Relaxed structures: CsBrF6

In CsBrF6, a fraction x of the Cs atoms was replaced by Rb. Every composition used one cell of 16 atoms with 2 of these sites, and the atoms and the lattice relaxed.

CsBrF6 (R-3m), relaxed in HSE06 (VASP):
{"group": "R-3m", "cell": {"a": 8.11, "c": 8.174}, "sites": [["Br", "3b", 0, 0, 0.5], ["Cs", "3a", 0, 0, 0], ["F", "18h", 0.1074, 0.2148, 0.6338]]}

CsBrF6 (R-3m), relaxed in PBEsol (GPAW):
{"group": "R-3m", "cell": {"a": 8.05, "c": 8.012}, "sites": [["Br", "3b", 0, 0, 0.5], ["Cs", "3a", 0, 0, 0], ["F", "18h", 0.1098, 0.2195, 0.6392]]}

CsRbBr2F12 (R-3m), relaxed in PBEsol (GPAW):
{"group": "R-3m", "cell": {"a": 7.955, "c": 15.584}, "sites": [["Br", "6c", 0, 0, 0.244], ["Cs", "3b", 0, 0, 0.5], ["F", "18h", 0.1102, 0.2204, 0.1715], ["F", "18h", 0.1104, 0.5552, 0.3516], ["Rb", "3a", 0, 0, 0]]}

CsRbBr2F12 (R-3m), relaxed in r2SCAN (VASP):
{"group": "R-3m", "cell": {"a": 7.867, "c": 15.472}, "sites": [["Br", "6c", 0, 0, 0.2435], ["Cs", "3b", 0, 0, 0.5], ["F", "18h", 0.1079, 0.554, 0.3524], ["F", "18h", 0.1104, 0.2207, 0.1707], ["Rb", "3a", 0, 0, 0]]}

RbBrF6 (R-3m), relaxed in HSE06 (VASP):
{"group": "R-3m", "cell": {"a": 7.867, "c": 7.762}, "sites": [["Br", "3b", 0, 0, 0.5], ["F", "18h", 0.1103, 0.2206, 0.6417], ["Rb", "3a", 0, 0, 0]]}

RbBrF6 (R-3m), relaxed in PBEsol (GPAW):
{"group": "R-3m", "cell": {"a": 7.818, "c": 7.608}, "sites": [["Br", "3b", 0, 0, 0.5], ["F", "18h", 0.1083, 0.5541, 0.3142], ["Rb", "3a", 0, 0, 0]]}

RbBrF6 (R-3m), relaxed in r2SCAN (VASP):
{"group": "R-3m", "cell": {"a": 7.721, "c": 7.538}, "sites": [["Br", "3b", 0, 0, 0.5], ["F", "18h", 0.1066, 0.5533, 0.3145], ["Rb", "3a", 0, 0, 0]]}
